Relaxed crystal structures

LuC2 (I4/mmm), relaxed in r2SCAN:
{"group": "I4/mmm", "cell": {"a": 3.557, "c": 6.021}, "sites": [["Lu", "2a", 0, 0, 0], ["C", "4e", 0, 0, 0.3922]]}

LuY2C6 (I4/mmm), relaxed in r2SCAN:
{"group": "I4/mmm", "cell": {"a": 3.639, "c": 18.387}, "sites": [["Lu", "2a", 0, 0, 0], ["Y", "4e", 0, 0, 0.3324], ["C", "4e", 0, 0, 0.1288], ["C", "4e", 0, 0, 0.1993], ["C", "4e", 0, 0, 0.4648]]}

CaLu2C6 (I4/mmm), relaxed in r2SCAN:
{"group": "I4/mmm", "cell": {"a": 3.628, "c": 18.399}, "sites": [["Ca", "2a", 0, 0, 0], ["Lu", "4e", 0, 0, 0.3348], ["C", "4e", 0, 0, 0.1367], ["C", "4e", 0, 0, 0.207], ["C", "4e", 0, 0, 0.4657]]}

CaLu2C6 (C2/m), no spin, relaxed in r2SCAN:
{"group": "C2/m", "cell": {"a": 13.269, "b": 5.13, "c": 4.001, "beta": 117.3}, "sites": [["Ca", "2a", 0, 0, 0], ["Lu", "4i", 0.3396, 0, 0.3445], ["C", "4i", 0.1417, 0, 0.748], ["C", "4i", 0.2109, 0, 0.6066], ["C", "4i", 0.4653, 0, 0.0716]]}

CaLuC4 (C2/m), relaxed in r2SCAN:
{"group": "C2/m", "cell": {"a": 7.148, "b": 3.66, "c": 7.415, "beta": 120.18}, "sites": [["Lu", "2a", 0, 0, 0], ["Ca", "2c", 0, 0, 0.5], ["C", "4i", 0.3862, 0, 0.1808], ["C", "4i", 0.5925, 0, 0.2829]]}

CaLuC4 (I41/amd), relaxed in r2SCAN:
{"group": "I4_1/amd", "origin": 1, "cell": {"a": 5.186, "c": 12.392}, "sites": [["Lu", "4a", 0, 0, 0], ["Ca", "4b", 0, 0, 0.5], ["C", "8e", 0, 0, 0.1924], ["C", "8e", 0, 0, 0.2952]]}

Lu2BC2 (I4/mmm), relaxed in PBE:
{"group": "I4/mmm", "cell": {"a": 3.5, "c": 10.909}, "sites": [["B", "2a", 0, 0, 0], ["C", "4e", 0, 0, 0.1373], ["Lu", "4e", 0, 0, 0.35]]}

LuCoC (P42/mmc), relaxed in r2SCAN:
{"group": "P4_2/mmc", "cell": {"a": 3.594, "c": 6.627}, "sites": [["Lu", "2e", 0, 0, 0.25], ["Co", "2b", 0.5, 0.5, 0], ["C", "2c", 0, 0.5, 0]]}

LuCoGa5 (P4/mmm), relaxed in r2SCAN:
{"group": "P4/mmm", "cell": {"a": 4.143, "c": 6.671}, "sites": [["Lu", "1a", 0, 0, 0], ["Co", "1b", 0, 0, 0.5], ["Ga", "1c", 0.5, 0.5, 0], ["Ga", "4i", 0, 0.5, 0.3086]]}

CaLuC4 (C2/m), relaxed in r2SCAN:
{"group": "C2/m", "cell": {"a": 7.217, "b": 3.676, "c": 12.717, "beta": 91.84}, "sites": [["Lu", "4i", 0.3703, 0, 0.1138], ["Ca", "4i", 0.1205, 0, 0.3675], ["C", "4i", 0.0799, 0, 0.0256], ["C", "4i", 0.6653, 0, 0.2068], ["C", "4i", 0.8227, 0, 0.2545], ["C", "4i", 0.4277, 0, 0.4712]]}

LuY2C6 (I4/mmm), relaxed in PBE:
{"group": "I4/mmm", "cell": {"a": 3.645, "c": 18.425}, "sites": [["Lu", "2a", 0, 0, 0], ["Y", "4e", 0, 0, 0.3324], ["C", "4e", 0, 0, 0.1289], ["C", "4e", 0, 0, 0.1996], ["C", "4e", 0, 0, 0.4647]]}
